Relaxed structures from a DFT study of these cases:
- (cyclopentadienyl)trimethoxohafnium adsorbed on a full inhibitor layer of (dimethylamino)trimethylsilane (bound by SiMe3(NMe2) → SiC5H14N* + ½ H2; 1.9 per nm²) on bare Ru(0001)
- the reaction HfCp(OMe)3 → Hf(C5H5)(OMe)2* + OMe* (HfCp(OMe)3 = (cyclopentadienyl)trimethoxohafnium) at a full inhibitor layer of (dimethylamino)trimethylsilane (bound by SiMe3(NMe2) → SiC5H14N* + ½ H2; 1.9 per nm²) on bare Ru(0001)
- the reaction HfCp(OMe)3 → C8H13HfO3* + H* (by C-H scission; HfCp(OMe)3 = (cyclopentadienyl)trimethoxohafnium) at a full inhibitor layer of (dimethylamino)trimethylsilane (bound by SiMe3(NMe2) → SiC5H14N* + ½ H2; 1.9 per nm²) on bare Ru(0001)
- the reaction [C5H14NSi]* + HfCp(OMe)3 → OMe* + [C5H14NSi]Hf(C5H5)(OMe)2* (HfCp(OMe)3 = (cyclopentadienyl)trimethoxohafnium) at a full inhibitor layer of (dimethylamino)trimethylsilane (bound by SiMe3(NMe2) → SiC5H14N* + ½ H2; 1.9 per nm²) on bare Ru(0001)
- (cyclopentadienyl)trimethoxohafnium adsorbed on a full inhibitor layer of (dimethylamino)trimethylsilane (bound by SiMe3(NMe2) → SiC5H14N* + ½ H2; 1.9 per nm²), less one molecule per cell, on bare Ru(0001)
- the reaction HfCp(OMe)3 → C8H13HfO3* + H* (by C-H scission; HfCp(OMe)3 = (cyclopentadienyl)trimethoxohafnium) at a full inhibitor layer of (dimethylamino)trimethylsilane (bound by SiMe3(NMe2) → SiC5H14N* + ½ H2; 1.9 per nm²), less one molecule per cell, on bare Ru(0001)

They can include metastable forms and reference structures, such as a clean host or a free molecule. Learned potentials proposed many of the starting structures, and made any amorphous part.

A slab (C23H56HfN3O3Ru100Si3), relaxed in r2SCAN+rVV10 with the first 50 atoms held:
189
Lattice="13.485 0 0 -6.7425 11.6784 0 0 0 30" pbc="T T F"
Ru 0 1.557 6
Ru 2.697 1.557 6
Ru 5.394 1.557 6
Ru 8.091 1.557 6
Ru 10.788 1.557 6
Ru -1.349 3.893 6
Ru 1.348 3.893 6
Ru 4.045 3.893 6
Ru 6.742 3.893 6
Ru 9.439 3.893 6
Ru -2.697 6.229 6
Ru 0 6.229 6
Ru 2.697 6.229 6
Ru 5.394 6.229 6
Ru 8.091 6.229 6
Ru -4.046 8.564 6
Ru -1.349 8.564 6
Ru 1.348 8.564 6
Ru 4.045 8.564 6
Ru 6.742 8.564 6
Ru -5.394 10.9 6
Ru -2.697 10.9 6
Ru 0 10.9 6
Ru 2.697 10.9 6
Ru 5.394 10.9 6
Ru 1.348 0.779 8.126
Ru 4.045 0.779 8.126
Ru 6.742 0.779 8.126
Ru 9.439 0.779 8.126
Ru 12.136 0.779 8.126
Ru 0 3.114 8.126
Ru 2.697 3.114 8.126
Ru 5.394 3.114 8.126
Ru 8.091 3.114 8.126
Ru 10.788 3.114 8.126
Ru -1.349 5.45 8.126
Ru 1.348 5.45 8.126
Ru 4.045 5.45 8.126
Ru 6.742 5.45 8.126
Ru 9.439 5.45 8.126
Ru -2.697 7.786 8.126
Ru 0 7.786 8.126
Ru 2.697 7.786 8.126
Ru 5.394 7.786 8.126
Ru 8.091 7.786 8.126
Ru -4.046 10.121 8.126
Ru -1.349 10.121 8.126
Ru 1.348 10.121 8.126
Ru 4.045 10.121 8.126
Ru 6.742 10.121 8.126
Ru 0.016 1.562 10.249
Ru 2.689 1.563 10.23
Ru -1.349 3.878 10.238
Ru 1.355 3.89 10.247
Ru 4.049 3.89 10.231
Ru -2.707 6.23 10.246
Ru 0.011 6.229 10.241
Ru 2.703 6.232 10.232
Ru -4.06 8.557 10.242
Ru -1.353 8.57 10.245
Ru -2.685 10.893 10.223
Ru 2.695 10.902 10.21
Ru 5.396 10.887 10.226
Ru 5.4 1.555 10.256
Ru 8.088 1.559 10.272
Ru 10.77 1.57 10.256
Ru 6.745 3.896 10.254
Ru 9.439 3.909 10.265
Ru 5.397 6.231 10.268
Ru 8.103 6.233 10.274
Ru 4.059 8.546 10.264
Ru 6.742 8.549 10.271
Ru 1.345 8.57 10.255
Ru -5.388 10.904 10.266
Ru 0.001 10.899 10.279
Ru 4.002 0.764 12.278
Ru 9.451 0.773 12.312
Ru 12.154 0.803 12.279
Ru 0.017 3.143 12.295
Ru 2.673 3.124 12.291
Ru 5.385 3.138 12.295
Ru 8.103 3.129 12.282
Ru 10.788 3.1 12.287
Ru -1.301 5.448 12.278
Ru 1.393 5.427 12.294
Ru 4.035 5.412 12.346
Ru 6.752 5.438 12.305
Ru -2.653 7.739 12.336
Ru 2.693 7.746 12.29
Ru -0.005 7.8 12.294
Ru 8.11 7.793 12.3
Ru -4.014 10.087 12.31
Ru 1.387 10.113 12.312
Ru 4.004 10.135 12.254
Ru 6.754 10.124 12.304
Ru -1.383 10.161 12.343
Ru 1.275 0.773 12.373
Ru 6.715 0.823 12.383
Ru 9.445 5.45 12.411
Ru 5.399 7.779 12.4
O 2.818 10.805 13.872
C 0.014 0.108 14.019
C -1.456 6.954 13.99
C -2.494 10.982 14.043
H 3.739 0.349 14.11
H 12.388 0.489 14.095
H -1.068 5.854 14.101
H 6.636 10.661 14.206
H -0.573 7.525 14.372
H -3.317 10.328 14.409
H 6.103 3.129 14.481
H 4.607 2.156 14.596
N 6.437 1.046 14.69
H 9.703 3.323 14.652
N 9.682 5.429 14.746
O 5.275 7.782 14.682
H -2.195 4.053 14.889
H 1.165 5.234 14.948
Hf 4.174 6.125 14.911
H 1.604 7.882 14.918
H 0.658 9.68 14.892
C 5.632 2.253 14.963
H 7.731 4.689 14.993
H 7.841 6.442 14.972
H 8.425 0.479 15.103
H 8.136 2.212 15.059
H 0.141 3.039 15.118
H -4.34 8.624 15.089
H 7.08 8.651 15.104
H 3.591 9.369 15.107
C 3.327 10.424 15.143
C 10.236 4.132 15.167
H 1.827 2.636 15.337
C 8.334 5.537 15.324
Si -2.719 6.755 15.334
Si -1.18 11.278 15.325
C 7.722 1.254 15.379
H 4.221 11.009 15.373
H 11.38 1.933 15.608
C 1.797 5.784 15.635
C 2.027 7.184 15.625
C 6.134 8.417 15.601
C -0.013 9.897 15.725
Si 0.372 0.678 15.786
C 0.832 2.48 15.763
O 5.505 5.082 15.888
C -3.722 8.213 15.889
H -0.584 8.99 15.934
H 2.582 10.585 15.929
H 5.598 2.467 16.034
H 5.69 9.352 15.961
H -4.183 11.272 16.016
H -3.052 9.001 16.24
H 10.14 3.991 16.252
H 8.37 5.536 16.424
H 7.592 1.284 16.473
H 6.336 7.764 16.46
C 11.385 1.527 16.621
H 0.569 10.122 16.623
C -5.104 11.269 16.592
C 2.563 5.229 16.686
H -1.153 5.333 16.707
C 2.905 7.487 16.695
H -4.361 7.935 16.732
H -5.443 10.233 16.651
N 12.414 0.519 16.752
H 10.39 1.098 16.8
H 0.785 2.912 16.767
H 2.637 4.182 16.934
C -1.839 6.163 16.889
C 4.904 0.112 17.019
H 4.15 0.899 16.998
H 3.273 8.464 16.966
H 6.739 3.966 17.09
C 5.889 4.656 17.156
H 11.519 2.361 17.329
C 3.233 6.286 17.344
H -1.241 6.989 17.285
H -2.275 10.929 17.531
H 5.738 0.46 17.637
H -4.872 11.609 17.604
H 5.073 4.134 17.674
H -2.538 5.863 17.677
H 6.202 5.501 17.785
H 4.577 10.912 18.001
C 5.544 11.437 17.972
H 6.33 10.688 18.055
H 3.902 6.186 18.185
H 12.332 0.396 18.869

A slab (C15H42N3Ru100Si3), relaxed in r2SCAN+rVV10 with the first 50 atoms held:
163
Lattice="13.485 0 0 -6.7425 11.6784 0 0 0 25" pbc="T T F"
Ru 0 1.557 6
Ru 2.697 1.557 6
Ru 5.394 1.557 6
Ru 8.091 1.557 6
Ru 10.788 1.557 6
Ru -1.349 3.893 6
Ru 1.348 3.893 6
Ru 4.045 3.893 6
Ru 6.742 3.893 6
Ru 9.439 3.893 6
Ru -2.697 6.229 6
Ru 0 6.229 6
Ru 2.697 6.229 6
Ru 5.394 6.229 6
Ru 8.091 6.229 6
Ru -4.046 8.564 6
Ru -1.349 8.564 6
Ru 1.348 8.564 6
Ru 4.045 8.564 6
Ru 6.742 8.564 6
Ru -5.394 10.9 6
Ru -2.697 10.9 6
Ru 0 10.9 6
Ru 2.697 10.9 6
Ru 5.394 10.9 6
Ru 1.348 0.779 8.126
Ru 4.045 0.779 8.126
Ru 6.742 0.779 8.126
Ru 9.439 0.779 8.126
Ru 12.136 0.779 8.126
Ru 0 3.114 8.126
Ru 2.697 3.114 8.126
Ru 5.394 3.114 8.126
Ru 8.091 3.114 8.126
Ru 10.788 3.114 8.126
Ru -1.349 5.45 8.126
Ru 1.348 5.45 8.126
Ru 4.045 5.45 8.126
Ru 6.742 5.45 8.126
Ru 9.439 5.45 8.126
Ru -2.697 7.786 8.126
Ru 0 7.786 8.126
Ru 2.697 7.786 8.126
Ru 5.394 7.786 8.126
Ru 8.091 7.786 8.126
Ru -4.046 10.121 8.126
Ru -1.349 10.121 8.126
Ru 1.348 10.121 8.126
Ru 4.045 10.121 8.126
Ru 6.742 10.121 8.126
Ru 2.698 1.566 10.233
Ru -1.351 3.878 10.239
Ru 6.741 3.892 10.241
Ru -2.711 6.229 10.249
Ru 0.011 6.225 10.242
Ru -4.056 8.567 10.238
Ru -1.352 8.566 10.244
Ru -2.686 10.897 10.23
Ru 2.698 10.898 10.249
Ru 5.39 10.892 10.236
Ru 0.014 1.557 10.255
Ru 5.404 1.557 10.26
Ru 8.085 1.557 10.256
Ru 10.777 1.562 10.251
Ru 1.352 3.891 10.255
Ru 4.046 3.893 10.255
Ru 9.44 3.908 10.266
Ru 2.698 6.225 10.25
Ru 5.39 6.232 10.255
Ru 8.101 6.234 10.263
Ru 1.351 8.561 10.258
Ru 4.049 8.561 10.253
Ru 6.739 8.558 10.256
Ru -5.385 10.91 10.268
Ru 0.005 10.9 10.254
Ru 4.033 0.774 12.306
Ru 9.454 0.786 12.288
Ru 12.132 0.769 12.302
Ru 0.012 3.144 12.304
Ru 2.69 3.12 12.301
Ru 5.376 3.142 12.293
Ru 8.093 3.127 12.276
Ru 10.788 3.096 12.285
Ru -1.328 5.449 12.291
Ru 1.386 5.433 12.297
Ru 4.046 5.444 12.311
Ru 6.727 5.447 12.291
Ru -2.658 7.744 12.333
Ru -0.001 7.787 12.3
Ru 2.714 7.783 12.309
Ru 5.386 7.776 12.306
Ru 8.078 7.804 12.289
Ru -4.007 10.098 12.312
Ru 1.384 10.094 12.29
Ru 4.013 10.095 12.296
Ru 6.756 10.113 12.328
Ru -1.368 10.159 12.335
Ru 1.283 0.783 12.369
Ru 6.788 0.781 12.388
Ru 9.403 5.454 12.41
C 0.051 0.118 14.005
C -1.593 6.903 14.034
H 12.394 0.39 14.106
C -2.319 11.007 14.086
H 4.086 0.433 14.187
H -1.256 5.791 14.151
H 6.78 10.677 14.264
H -0.706 7.437 14.439
H -3.188 10.457 14.491
N 6.864 0.783 14.707
H 8.886 1.402 14.745
H 6.935 2.889 14.728
H 9.1 3.442 14.822
H 7.33 5.044 14.839
N 9.387 5.52 14.754
H 0.721 9.209 14.813
H 5.318 2.227 14.945
H -0.73 2.969 14.888
H 10.788 3.935 14.928
H 7.675 6.771 14.933
H 1.912 11.336 14.876
H -4.502 8.747 15.047
C 8.251 0.622 15.186
C 6.37 2.084 15.207
H 0.953 3.267 15.303
C 9.775 4.185 15.252
C 8.021 5.788 15.254
Si -2.935 6.794 15.327
Si -0.91 11.096 15.311
C 0.054 2.731 15.619
Si 0.383 0.9 15.706
C 0.141 9.594 15.657
H 2.795 1.181 15.787
C -3.871 8.325 15.834
H 4.106 11.493 15.908
H -0.513 8.79 16.006
H -3.148 9.085 16.142
H 8.307 0.709 16.282
H 11.179 1.516 16.286
H 6.488 2.164 16.296
H 9.718 4.13 16.347
H -4.346 11.208 16.267
C 2.088 0.571 16.353
H 7.981 5.723 16.352
H 0.828 9.82 16.478
H 5.798 9.775 16.525
C 11.321 0.491 16.64
H -0.254 3.115 16.596
H -4.492 8.1 16.705
N 12.73 0.202 16.827
H -1.508 5.314 16.774
C -2.146 6.187 16.923
C -1.466 11.574 17.046
H 4.66 0.79 17.1
H -1.514 6.985 17.325
C 6.183 10.506 17.256
H 2.147 0.86 17.406
H 7.243 10.301 17.417
H -2.04 10.755 17.489
H 10.779 0.382 17.588
H 6.156 0.044 17.682
H -2.885 5.946 17.691
H 5.66 10.329 18.203

A slab (C15H42N3Ru100Si3), relaxed in r2SCAN+rVV10 with the first 50 atoms held:
163
Lattice="13.485 0 0 -6.7425 11.6784 0 0 0 25" pbc="T T F"
Ru 0 1.557 6
Ru 2.697 1.557 6
Ru 5.394 1.557 6
Ru 8.091 1.557 6
Ru 10.788 1.557 6
Ru -1.349 3.893 6
Ru 1.348 3.893 6
Ru 4.045 3.893 6
Ru 6.742 3.893 6
Ru 9.439 3.893 6
Ru -2.697 6.229 6
Ru 0 6.229 6
Ru 2.697 6.229 6
Ru 5.394 6.229 6
Ru 8.091 6.229 6
Ru -4.046 8.564 6
Ru -1.349 8.564 6
Ru 1.348 8.564 6
Ru 4.045 8.564 6
Ru 6.742 8.564 6
Ru -5.394 10.9 6
Ru -2.697 10.9 6
Ru 0 10.9 6
Ru 2.697 10.9 6
Ru 5.394 10.9 6
Ru 1.348 0.779 8.126
Ru 4.045 0.779 8.126
Ru 6.742 0.779 8.126
Ru 9.439 0.779 8.126
Ru 12.136 0.779 8.126
Ru 0 3.114 8.126
Ru 2.697 3.114 8.126
Ru 5.394 3.114 8.126
Ru 8.091 3.114 8.126
Ru 10.788 3.114 8.126
Ru -1.349 5.45 8.126
Ru 1.348 5.45 8.126
Ru 4.045 5.45 8.126
Ru 6.742 5.45 8.126
Ru 9.439 5.45 8.126
Ru -2.697 7.786 8.126
Ru 0 7.786 8.126
Ru 2.697 7.786 8.126
Ru 5.394 7.786 8.126
Ru 8.091 7.786 8.126
Ru -4.046 10.121 8.126
Ru -1.349 10.121 8.126
Ru 1.348 10.121 8.126
Ru 4.045 10.121 8.126
Ru 6.742 10.121 8.126
Ru -0.001 1.558 10.248
Ru 8.096 1.555 10.236
Ru 10.785 1.555 10.245
Ru -1.347 3.893 10.248
Ru 4.044 3.891 10.247
Ru 4.038 8.563 10.247
Ru -5.398 10.919 10.224
Ru -2.701 10.896 10.244
Ru 2.687 1.561 10.253
Ru 5.413 1.562 10.262
Ru 1.348 3.893 10.252
Ru 6.738 3.9 10.252
Ru 9.445 3.893 10.257
Ru -2.697 6.226 10.256
Ru 0.001 6.225 10.252
Ru 2.695 6.222 10.252
Ru 5.401 6.227 10.263
Ru 8.075 6.232 10.256
Ru -1.346 8.549 10.253
Ru -4.057 8.562 10.255
Ru 1.347 8.568 10.255
Ru 6.738 8.566 10.254
Ru 0.018 10.897 10.253
Ru 2.688 10.899 10.263
Ru 5.39 10.898 10.264
Ru 4.069 0.813 12.292
Ru 9.449 0.799 12.294
Ru 12.083 0.777 12.301
Ru 0.001 3.122 12.316
Ru 2.697 3.117 12.297
Ru 5.368 3.123 12.29
Ru 8.099 3.077 12.284
Ru 10.781 3.11 12.294
Ru -1.356 5.447 12.302
Ru 1.359 5.446 12.3
Ru 4.012 5.44 12.292
Ru 9.471 5.428 12.277
Ru -0.003 7.741 12.301
Ru -2.678 7.784 12.292
Ru 2.711 7.752 12.282
Ru 5.366 7.795 12.307
Ru 8.132 7.764 12.345
Ru -4.063 10.142 12.296
Ru -1.359 10.122 12.288
Ru 4.051 10.116 12.287
Ru 6.748 10.144 12.323
Ru 6.712 0.74 12.352
Ru 1.344 0.782 12.367
Ru 6.739 5.425 12.394
Ru 1.384 10.096 12.405
C -5.366 11.115 14.027
H -1.517 10.494 14.132
C -1.065 11.57 14.053
H 7.257 10.379 14.226
H -4.42 10.485 14.21
H -0.371 2.929 14.394
C 8.602 7.6 14.438
H 4.851 0.501 14.474
H 7.784 3.378 14.516
H 4.941 7.672 14.535
H -3.985 6.992 14.642
H 11.767 0.836 14.677
N 6.827 5.255 14.678
H 1.538 7.872 14.729
N 1.341 9.977 14.725
H 5.429 3.673 14.815
H 8.895 4.749 14.767
H -0.141 8.446 14.769
H 4.718 5.289 14.934
H -4.659 8.588 14.855
H 3.346 9.347 14.853
C 7.919 4.339 15.042
H 3.123 11.099 14.966
H 3.113 2.098 15.149
C 0.872 8.637 15.144
H 8.688 1.454 15.152
C 5.58 4.683 15.224
C 2.709 10.137 15.264
Si 0.25 11.292 15.343
Si 7.194 6.889 15.375
C 5.601 7.861 15.402
H 5.8 8.935 15.418
C -0.032 2.802 15.463
H 0.958 3.247 15.547
Si 1.342 0.402 15.671
C 12.125 0.838 15.734
C 8.007 1.063 15.911
N -0.048 1.425 15.858
C 2.857 1.441 15.985
H -0.752 3.391 16.044
H 7.915 4.121 16.119
H 5.378 11.482 16.084
H 3.714 0.794 16.19
H 7.317 1.863 16.191
H 0.867 8.54 16.237
H 11.383 1.408 16.308
H 5.628 4.607 16.32
H 5.01 7.606 16.288
H 2.716 10.054 16.362
H -1.305 9.849 16.701
H 8.579 0.795 16.805
H 2.688 2.051 16.878
H -4.629 10.105 16.948
C -0.6 10.66 16.899
H 7.099 10.16 16.961
C -5.488 10.778 17.022
C 7.669 6.636 17.181
H 8.646 6.16 17.293
H -1.162 11.486 17.345
H 6.937 6.054 17.748
H 7.734 7.62 17.655
H 0.111 10.314 17.655
H -5.469 11.244 18.01

A slab (C23H56HfN3O3Ru100Si3), relaxed in r2SCAN+rVV10 with the first 50 atoms held:
189
Lattice="13.485 0 0 -6.7425 11.6784 0 0 0 30" pbc="T T F"
Ru 0 1.557 6
Ru 2.697 1.557 6
Ru 5.394 1.557 6
Ru 8.091 1.557 6
Ru 10.788 1.557 6
Ru -1.349 3.893 6
Ru 1.348 3.893 6
Ru 4.045 3.893 6
Ru 6.742 3.893 6
Ru 9.439 3.893 6
Ru -2.697 6.229 6
Ru 0 6.229 6
Ru 2.697 6.229 6
Ru 5.394 6.229 6
Ru 8.091 6.229 6
Ru -4.046 8.564 6
Ru -1.349 8.564 6
Ru 1.348 8.564 6
Ru 4.045 8.564 6
Ru 6.742 8.564 6
Ru -5.394 10.9 6
Ru -2.697 10.9 6
Ru 0 10.9 6
Ru 2.697 10.9 6
Ru 5.394 10.9 6
Ru 1.348 0.779 8.126
Ru 4.045 0.779 8.126
Ru 6.742 0.779 8.126
Ru 9.439 0.779 8.126
Ru 12.136 0.779 8.126
Ru 0 3.114 8.126
Ru 2.697 3.114 8.126
Ru 5.394 3.114 8.126
Ru 8.091 3.114 8.126
Ru 10.788 3.114 8.126
Ru -1.349 5.45 8.126
Ru 1.348 5.45 8.126
Ru 4.045 5.45 8.126
Ru 6.742 5.45 8.126
Ru 9.439 5.45 8.126
Ru -2.697 7.786 8.126
Ru 0 7.786 8.126
Ru 2.697 7.786 8.126
Ru 5.394 7.786 8.126
Ru 8.091 7.786 8.126
Ru -4.046 10.121 8.126
Ru -1.349 10.121 8.126
Ru 1.348 10.121 8.126
Ru 4.045 10.121 8.126
Ru 6.742 10.121 8.126
Ru 5.4 1.556 10.244
Ru 8.089 1.556 10.249
Ru -1.352 3.896 10.232
Ru 1.351 3.887 10.239
Ru 4.044 3.895 10.243
Ru 6.739 3.902 10.25
Ru 9.44 3.889 10.236
Ru -2.688 6.229 10.249
Ru 0 6.234 10.248
Ru 4.044 8.561 10.246
Ru 6.735 8.568 10.24
Ru -5.397 10.92 10.234
Ru 0.014 1.566 10.271
Ru 2.691 1.562 10.25
Ru 10.791 1.555 10.258
Ru 2.701 6.228 10.268
Ru 5.407 6.228 10.263
Ru 8.07 6.228 10.255
Ru -4.056 8.563 10.25
Ru -1.34 8.564 10.256
Ru 1.349 8.569 10.267
Ru -2.684 10.889 10.253
Ru 0.011 10.889 10.258
Ru 2.695 10.889 10.256
Ru 5.39 10.9 10.262
Ru 4.065 0.805 12.275
Ru 6.732 0.814 12.276
Ru 9.473 0.797 12.291
Ru 12.104 0.783 12.292
Ru -0.032 3.145 12.332
Ru 2.715 3.114 12.301
Ru 5.366 3.086 12.283
Ru 8.1 3.08 12.284
Ru 10.757 3.078 12.279
Ru -1.295 5.405 12.304
Ru 1.396 5.462 12.285
Ru 4.034 5.451 12.297
Ru 9.455 5.456 12.286
Ru 8.121 7.727 12.332
Ru -2.696 7.784 12.286
Ru 0.018 7.777 12.312
Ru 2.73 7.762 12.297
Ru 5.38 7.799 12.295
Ru -4.068 10.141 12.292
Ru 4.077 10.112 12.295
Ru 6.734 10.129 12.319
Ru 1.362 0.757 12.376
Ru 6.72 5.409 12.41
Ru -1.353 10.14 12.355
Ru 1.377 10.132 12.401
O -0.565 4.6 14.093
H 9.577 5.831 14.149
C 9.147 6.908 14.068
C -5.338 11.074 14.093
H -4.518 10.266 14.184
H 7.203 10.471 14.29
H 0.237 7.236 14.484
H -3.51 7.509 14.508
C -1.53 10.363 14.482
H 9.295 0.396 14.677
H 12.527 0.761 14.73
H 6.884 3.117 14.735
N 1.469 10.253 14.725
H 8.475 3.893 14.789
N 6.812 5.224 14.751
H -2.419 9.807 14.811
H -1.674 11.412 14.77
H 7.539 0.585 14.858
H 11.184 3.802 14.934
H 5.872 8.252 14.918
H 2.55 8.438 14.919
H 3.546 9.898 14.852
H 3.759 1.426 15.039
H -0.09 2.271 15.047
H 4.92 4.333 14.969
H 4.892 6.098 14.999
H 2.426 2.541 15.125
C 7.448 3.954 15.164
C -1.487 4.517 15.15
C 2.609 9.479 15.248
C 1.654 11.651 15.155
C 5.452 5.221 15.328
H -1.949 5.493 15.342
Si 7.772 6.65 15.294
C -0.097 7.773 15.391
Si -0.107 9.634 15.363
C -0.651 1.464 15.521
H 1.226 5.008 15.541
C 2.889 1.701 15.649
H -1.117 7.438 15.598
Si 1.785 0.212 15.724
C 6.606 8.041 15.703
H 7.209 8.941 15.822
H 11.925 1.857 15.979
H -0.972 4.202 16.068
H 5.946 10.59 16.149
H 8.528 0.035 16.248
H 2.829 4.634 16.216
H 0.544 7.412 16.2
H 7.455 3.854 16.259
H 2.644 9.519 16.35
H 5.492 5.192 16.43
N 0.185 0.757 16.537
C 1.787 4.845 16.467
H 3.249 2.023 16.631
H 6.091 7.848 16.65
H 9.33 5.427 16.844
H -4.557 9.643 16.78
H -3.136 10.676 16.816
C 8.577 6.212 16.95
C -4.221 10.668 16.948
C 6.143 11.256 16.993
H 1.741 5.742 17.09
O 1.24 3.752 17.168
C -0.165 10.118 17.198
H 9.086 7.101 17.339
H -0.344 11.188 17.337
H 5.179 11.584 17.383
H 7.855 5.892 17.707
H -1.002 9.584 17.662
H 0.737 9.849 17.757
H 6.681 10.706 17.764
H 10.852 2.009 17.94
H -4.432 10.935 17.985
Hf 0.588 2.29 18.142
H -1.689 4.495 18.252
C 11.578 2.322 18.677
H 3.995 0.734 18.92
C -1.428 3.637 18.852
O 2.106 1.522 18.985
C 3.329 1.261 19.61
C 12.185 1.494 19.659
H 12.019 0.436 19.79
H 3.811 2.195 19.911
C -0.507 3.623 19.929
H 0.047 4.474 20.298
C -0.444 2.301 20.437
H 3.18 0.638 20.496
H 0.183 1.962 21.247

A slab (C23H56HfN3O3Ru100Si3), relaxed in r2SCAN+rVV10 with the first 50 atoms held:
189
Lattice="13.485 0 0 -6.7425 11.6784 0 0 0 30" pbc="T T F"
Ru 0 1.557 6
Ru 2.697 1.557 6
Ru 5.394 1.557 6
Ru 8.091 1.557 6
Ru 10.788 1.557 6
Ru -1.349 3.893 6
Ru 1.348 3.893 6
Ru 4.045 3.893 6
Ru 6.742 3.893 6
Ru 9.439 3.893 6
Ru -2.697 6.229 6
Ru 0 6.229 6
Ru 2.697 6.229 6
Ru 5.394 6.229 6
Ru 8.091 6.229 6
Ru -4.046 8.564 6
Ru -1.349 8.564 6
Ru 1.348 8.564 6
Ru 4.045 8.564 6
Ru 6.742 8.564 6
Ru -5.394 10.9 6
Ru -2.697 10.9 6
Ru 0 10.9 6
Ru 2.697 10.9 6
Ru 5.394 10.9 6
Ru 1.348 0.779 8.126
Ru 4.045 0.779 8.126
Ru 6.742 0.779 8.126
Ru 9.439 0.779 8.126
Ru 12.136 0.779 8.126
Ru 0 3.114 8.126
Ru 2.697 3.114 8.126
Ru 5.394 3.114 8.126
Ru 8.091 3.114 8.126
Ru 10.788 3.114 8.126
Ru -1.349 5.45 8.126
Ru 1.348 5.45 8.126
Ru 4.045 5.45 8.126
Ru 6.742 5.45 8.126
Ru 9.439 5.45 8.126
Ru -2.697 7.786 8.126
Ru 0 7.786 8.126
Ru 2.697 7.786 8.126
Ru 5.394 7.786 8.126
Ru 8.091 7.786 8.126
Ru -4.046 10.121 8.126
Ru -1.349 10.121 8.126
Ru 1.348 10.121 8.126
Ru 4.045 10.121 8.126
Ru 6.742 10.121 8.126
Ru 5.398 1.566 10.243
Ru -1.352 3.897 10.213
Ru 1.346 3.891 10.248
Ru 4.047 3.892 10.246
Ru -1.343 8.561 10.24
Ru 4.043 8.564 10.241
Ru 6.733 8.571 10.24
Ru -5.394 10.92 10.227
Ru 0.007 1.567 10.252
Ru 2.693 1.558 10.254
Ru 8.094 1.557 10.254
Ru 10.775 1.562 10.262
Ru 6.74 3.9 10.253
Ru 9.435 3.882 10.258
Ru -2.682 6.229 10.251
Ru -0.001 6.24 10.254
Ru 2.698 6.227 10.253
Ru 5.398 6.233 10.26
Ru 8.066 6.237 10.254
Ru -4.057 8.567 10.257
Ru 1.342 8.567 10.265
Ru -2.689 10.883 10.258
Ru 0.008 10.883 10.261
Ru 2.688 10.897 10.263
Ru 5.392 10.898 10.252
Ru 4.057 0.793 12.279
Ru 6.728 0.784 12.31
Ru 9.47 0.808 12.301
Ru 12.11 0.755 12.278
Ru 0.012 3.124 12.289
Ru 2.694 3.122 12.299
Ru 5.366 3.119 12.278
Ru 8.098 3.087 12.293
Ru 10.796 3.128 12.338
Ru -1.329 5.434 12.318
Ru 4.017 5.44 12.292
Ru 1.38 5.467 12.296
Ru 9.416 5.478 12.272
Ru 8.114 7.737 12.339
Ru -2.677 7.811 12.289
Ru -0.01 7.757 12.302
Ru 2.716 7.762 12.294
Ru 5.371 7.806 12.294
Ru -4.07 10.129 12.318
Ru 4.074 10.113 12.288
Ru 6.737 10.141 12.318
Ru 1.351 0.767 12.372
Ru 6.692 5.42 12.41
Ru 1.394 10.09 12.404
Ru -1.326 10.157 12.351
O -1.614 4.098 13.961
C 9.051 6.894 14.101
C -5.342 11.123 14.096
C -1.078 11.41 14.108
H 6.394 0.627 14.204
H 9.437 5.807 14.154
H -4.477 10.364 14.224
H 7.225 10.493 14.308
H 4.734 0.143 14.54
H -3.595 7.469 14.539
H 12.402 0.812 14.667
H 6.609 3.174 14.773
H 8.243 3.849 14.808
N 6.669 5.28 14.764
N 1.462 10.073 14.779
H 3.325 11.054 14.813
H 8.681 0.464 14.905
H 4.714 4.511 14.922
H -0.885 7.876 14.928
H 1.487 7.958 14.936
H 5.908 8.405 14.926
H 3.076 8.729 14.932
H 3.596 1.774 14.999
H -0.294 2.369 14.974
H 4.805 6.273 14.973
H 2.177 2.771 15.055
H 0.924 4.95 15.138
C 7.224 3.98 15.191
C -2.058 4.498 15.238
C 2.325 11.176 15.245
C 5.296 5.357 15.305
H -2.248 5.576 15.277
Si 7.68 6.664 15.326
C 2.047 8.821 15.299
Si -0.249 10.281 15.322
C -0.806 1.535 15.454
H 10.503 3.967 15.51
C 2.695 1.97 15.59
Si 1.699 0.401 15.67
C 6.591 8.116 15.732
C -1.039 8.63 15.706
H -2.121 8.78 15.787
H 11.75 1.886 15.913
H 7.259 8.962 15.905
H -1.291 4.267 15.984
H 5.938 10.651 16.136
C 1.178 5.136 16.191
H 7.232 3.889 16.288
H 2.25 5.344 16.253
H 2.404 11.179 16.344
H 5.302 5.313 16.407
H 2.063 8.819 16.403
N 0.072 0.882 16.47
H 0.613 6.006 16.539
H 3.009 2.322 16.578
H -3.2 10.792 16.595
H 6.024 7.938 16.652
H -0.677 8.247 16.667
H 6.9 0.515 16.914
H 9.138 5.358 16.916
C -4.229 10.951 16.928
O 0.863 4.007 16.971
C 8.44 6.194 16.995
H -4.695 9.966 16.992
C -0.182 11.159 17.001
C 6.094 11.354 16.958
H 5.112 11.639 17.337
H 9.002 7.055 17.372
H -1.185 11.178 17.439
H 7.687 5.939 17.747
H 0.469 10.644 17.715
H 6.66 10.861 17.749
H 10.664 2.017 17.872
H -4.19 11.39 17.927
Hf 0.365 2.519 18.005
H -2.048 4.567 18.145
C 11.381 2.387 18.591
C -1.713 3.734 18.745
O 1.953 1.952 18.885
H 3.64 0.965 19.493
C 12.063 1.614 19.569
H 3.705 2.732 19.615
H 11.972 0.549 19.715
C 3.057 1.859 19.733
C -0.775 3.796 19.805
H -0.273 4.687 20.152
C -0.611 2.488 20.323
H 2.738 1.794 20.779
H 0.052 2.203 21.126
